Relaxed structures: P63/mmc TaS2(0001) on R-3m CdCl2(0001)

4 cells of TaS2(0001) on 3 of CdCl2(0001), with [2-1-10] along [10-10]; the film is strained by +0.1% and +0.1% in the plane and −0.1% along its normal. The learned potential PET-MAD placed the film on the substrate, for up to three pairs of terminations. DFT then relaxed up to 6 Å on each side of the interface, with the rest of the substrate held and the rest of the film rigid, and the same atoms of each slab alone.

The strained slab of P63/mmc TaS2(0001) alone (16 S and 8 Ta atoms), relaxed in r2SCAN+rVV10:
24
Lattice="0 6.6513 0 -5.7602 -3.3256 0 0 0 22.4" pbc="T T F"
S -3.471 -1.927 6.606
S -0.591 -0.264 6.605
S -3.471 1.399 6.606
S -0.591 3.061 6.606
Ta -5.393 -1.932 8.162
Ta -2.512 -0.268 8.163
Ta -5.394 1.396 8.162
Ta -2.513 3.058 8.163
S -3.471 -1.929 9.711
S -0.591 -0.266 9.712
S -3.471 1.397 9.711
S -0.591 3.06 9.711
S -4.444 -0.266 12.684
S -1.563 1.397 12.684
S -4.444 3.06 12.684
S -1.563 4.723 12.684
Ta -5.405 -1.931 14.227
Ta -2.525 -0.268 14.227
Ta -5.405 1.395 14.227
Ta -2.525 3.057 14.227
S -4.447 -0.266 15.787
S -1.566 1.396 15.787
S -4.447 3.059 15.787
S -1.566 4.722 15.787
